Relaxed structures from a DFT study of the aqueous cleavage of the Ga-As bond of Ga(OH)2(H2O)-AsH2 (a cluster model of GaAs) by OH⁻; 6 further explicit waters, hydrolysis

They can include metastable forms and fragments. Learned potentials proposed many of the starting structures.

The reactants' complex (1 As, 1 Ga, 19 H and 10 O atoms, charge -1, singlet), relaxed in B3LYP-D4 in a continuum of water:
31
pbc="F F F"
O -0.295 -1.269 1.378
Ga -0.058 -1.558 -0.486
O 1.01 -0.063 -0.94
O -1.347 1.117 2.175
As 0.772 -3.788 -1.034
O -1.725 -1.143 -1.299
O -0.411 2.231 -1.338
O 0.575 2.946 1.228
O 1.906 -0.983 2.876
O -1.371 0.369 -3.552
O -2.764 1.149 -0.237
O 2.551 1.01 1.022
H -0.849 -1.965 1.762
H 1.532 -0.251 -1.734
H -0.943 0.249 1.914
H -0.671 1.788 1.925
H 2.154 -3.503 -0.449
H 1.2 -3.374 -2.44
H -2.298 -1.921 -1.367
H -1.298 1.973 -0.996
H 0.124 1.401 -1.225
H 1.34 2.321 1.24
H 0.23 2.859 0.311
H 2.467 -1.763 2.753
H 1.092 -1.16 2.327
H -1.523 -0.245 -2.79
H -1.037 1.171 -3.113
H -2.375 1.168 0.668
H -2.472 0.276 -0.603
H 2.44 0.358 1.751
H 2.044 0.599 0.274

The products' complex (1 As, 1 Ga, 19 H and 10 O atoms, charge -1, singlet), relaxed in B3LYP-D4 in a continuum of water:
31
pbc="F F F"
O 1.87 2.121 -0.769
Ga 1.097 0.793 0.286
O 2.294 -0.19 1.321
O -0.182 1.692 1.321
As 1.387 -3.667 -0.145
O -0.172 0.384 -3.346
O 0.165 -0.454 -0.744
O -2.48 -0.479 -0.4
O -2.206 2.345 -0.381
O -0.256 3.018 -2.293
O 0.58 -1.755 2.865
O -1.78 -0.259 2.354
H 2.564 1.766 -1.344
H 2.845 0.384 1.873
H -0.023 -0.005 -2.451
H 0.603 -4.638 0.727
H 1.881 -4.756 -1.089
H 2.629 -3.722 0.733
H -0.242 1.343 -3.146
H -0.276 -1.303 2.698
H 0.518 -1.356 -0.624
H -2.892 -1.121 -0.997
H -1.498 -0.532 -0.575
H -1.495 2.216 0.297
H -2.501 1.426 -0.547
H 0.546 2.77 -1.77
H -1.001 2.828 -1.677
H -2.191 -0.522 1.505
H 1.232 -1.223 2.351
H -1.22 0.513 2.087
H 0.203 2.385 1.877

An intermediate (1 As, 1 Ga, 19 H and 10 O atoms, charge -1, singlet), relaxed in B3LYP-D4 in a continuum of water:
31
pbc="F F F"
O 1.674 1.704 -1.227
Ga 0.7 0.231 -0.69
O -0.041 -0.69 -2.117
O -0.907 0.886 0.155
As 0.112 2.815 2.502
O 1.093 -3.548 0.365
O 1.571 -0.882 0.517
O -1.31 -2.812 -0.85
O -1.437 1.293 -3.512
O -0.145 3.464 -2.213
O 0.126 -0.979 2.847
O -2.126 -1.177 1.209
H 2.165 2.091 -0.486
H 0.634 -1.069 -2.701
H 0.985 -3.852 1.278
H -0.655 1.521 0.945
H 1.547 2.294 2.347
H -0.15 1.886 3.697
H 1.329 -2.587 0.443
H 0.703 -0.95 2.043
H 2.49 -0.614 0.671
H -0.518 -3.21 -0.422
H -0.925 -2.079 -1.389
H -1.044 2.09 -3.094
H -0.977 0.548 -3.063
H -0.687 3.751 -1.463
H 0.55 2.879 -1.812
H -1.414 -1.264 1.886
H 0.016 -0.037 3.075
H -1.895 -1.838 0.507
H -1.462 0.134 0.553

A reactant or product on its own (13 H and 7 O atoms, charge -1, singlet), relaxed in B3LYP-D4 in a continuum of water:
20
pbc="F F F"
O -2.117 -0.399 1.628
O 1.705 -0.267 1.043
O -0.287 1.681 1.351
O 2.418 1.083 -1.291
O -0.327 1.788 -1.461
O -0.284 -1.738 0.374
O -0.985 -0.859 -1.959
H -2.874 -0.326 1.029
H -1.445 -0.994 1.141
H 2.224 -0.662 1.758
H 0.961 -0.941 0.809
H -1.025 1.043 1.498
H 0.507 1.099 1.355
H 2.306 0.567 -0.462
H 1.507 1.41 -1.463
H -0.375 1.828 -0.478
H -0.604 0.864 -1.678
H -0.69 -1.27 -1.071
H -0.245 -2.697 0.497
H -0.369 -1.209 -2.62
